Relaxed structures: Si0.125Ge0.875/Al0.75Ga0.25As on GaAs(110)

Each layer is strained to the substrate's lattice, and an alloy is one quasirandom cell.

A superlattice of the two layers (Al24As32Ga8Ge56Si8), relaxed in r2SCAN:
128
Lattice="7.9917 0 0 0 11.302 0 0 0 31.8997" pbc="T T T"
Ge 3.997 0.021 1.023
Ge 1.994 4.258 0.961
Ge 5.997 4.263 0.957
Ge 0.004 5.676 1.023
Ge 3.991 5.669 1.037
Ge 1.957 9.955 0.975
Ge 6.039 9.952 0.961
Si 0.001 0.06 1.051
Si 0.012 1.484 2.948
Ge 3.985 1.51 2.966
Ge 1.964 2.911 3.004
Ge 6.028 2.876 2.973
Ge 0.009 7.159 2.968
Ge 3.988 7.166 2.967
Ge 1.994 8.593 3.007
Ge 5.998 8.567 2.977
Ge 0.028 0.076 4.916
Ge 3.967 0.054 4.939
Ge 0.028 5.703 4.94
Ge 3.969 5.697 4.937
Si 1.99 4.307 4.959
Ge 6.003 4.304 4.955
Si 1.992 9.978 4.96
Ge 5.999 9.978 4.959
Ge 0.009 1.471 6.945
Ge 3.985 1.494 6.92
Ge 1.991 2.92 6.921
Ge 5.999 2.887 6.942
Ge 0.009 7.145 6.919
Ge 3.987 7.151 6.922
Ge 1.99 8.588 6.921
Ge 6.003 8.559 6.944
Si 0.006 0.106 8.933
Ge 3.991 0.083 8.914
Ge 1.994 4.313 8.932
Ge 5.998 4.312 8.932
Ge 0.006 5.735 8.914
Ge 3.991 5.729 8.916
Ge 1.965 10 8.932
Ge 6.027 10 8.933
Si 0.009 1.472 10.865
Ge 3.987 1.494 10.905
Ge 1.965 2.894 10.934
Ge 6.026 2.865 10.914
Ge 0.009 7.146 10.908
Ge 3.988 7.153 10.897
Ge 1.994 8.583 10.937
Ge 5.999 8.554 10.916
Ge 0.029 0.091 12.836
Ge 3.968 0.069 12.887
Si 1.991 4.323 12.882
Ge 6.002 4.322 12.889
Ge 0.029 5.718 12.888
Ge 3.968 5.708 12.869
Si 1.993 9.993 12.887
Ge 5.999 9.991 12.894
Ge 5.995 2.829 14.823
Ge 1.997 2.866 14.797
Ge 1.996 8.52 14.793
Ge 5.997 8.483 14.819
Ge 0.014 1.433 14.886
Ge 3.982 1.438 14.911
Ge 0.014 7.087 14.911
Ge 3.983 7.086 14.895
As 1.999 4.183 16.884
As 5.993 4.184 16.885
Al 0.003 5.611 16.878
Al 3.993 5.614 16.869
As 1.999 9.83 16.887
As 5.994 9.831 16.887
Al 0.004 11.261 16.861
Al 3.993 11.261 16.876
As -0.001 1.332 18.894
As 3.997 1.333 18.902
Al 1.998 2.739 18.873
Al 5.994 2.744 18.878
As 3.998 6.982 18.899
As 7.99 6.985 18.904
Al 2 8.385 18.88
Al 5.992 8.392 18.882
As 1.997 4.16 20.872
As 5.994 4.162 20.877
Ga 0.001 5.58 20.9
Ga 3.995 5.58 20.9
As 1.994 9.815 20.871
As 5.997 9.816 20.875
Ga 3.995 11.228 20.9
Al 7.991 11.232 20.895
As 0 1.34 22.895
As 3.995 1.343 22.895
Al 1.997 2.753 22.876
Al 5.994 2.753 22.878
As 3.998 6.992 22.898
As 7.988 6.993 22.897
Ga 1.998 8.405 22.877
Al 5.993 8.409 22.875
As 1.998 4.162 24.876
As 5.993 4.165 24.874
Al 0.002 5.575 24.89
Al 3.993 5.574 24.892
As 1.997 9.816 24.883
As 5.994 9.815 24.877
Al 0 11.23 24.897
Al 3.995 11.226 24.887
As 0 1.339 26.909
As 3.995 1.341 26.885
Al 1.998 2.752 26.875
Al 5.993 2.753 26.873
As 0 6.991 26.887
As 3.995 6.988 26.892
Al 1.999 8.398 26.88
Al 5.992 8.398 26.873
As 1.997 4.154 28.873
As 5.994 4.158 28.868
Ga 0.002 5.572 28.888
Ga 3.993 5.577 28.901
As 1.995 9.804 28.874
As 5.995 9.806 28.863
Al 0 11.213 28.906
Ga 3.993 11.214 28.882
As 7.99 1.339 30.919
As 3.998 1.365 30.861
Al 1.995 2.781 30.9
Al 5.997 2.788 30.894
As 0.002 7.023 30.866
As 3.992 7.033 30.888
Ga 1.991 8.469 30.936
Al 5.999 8.456 30.902
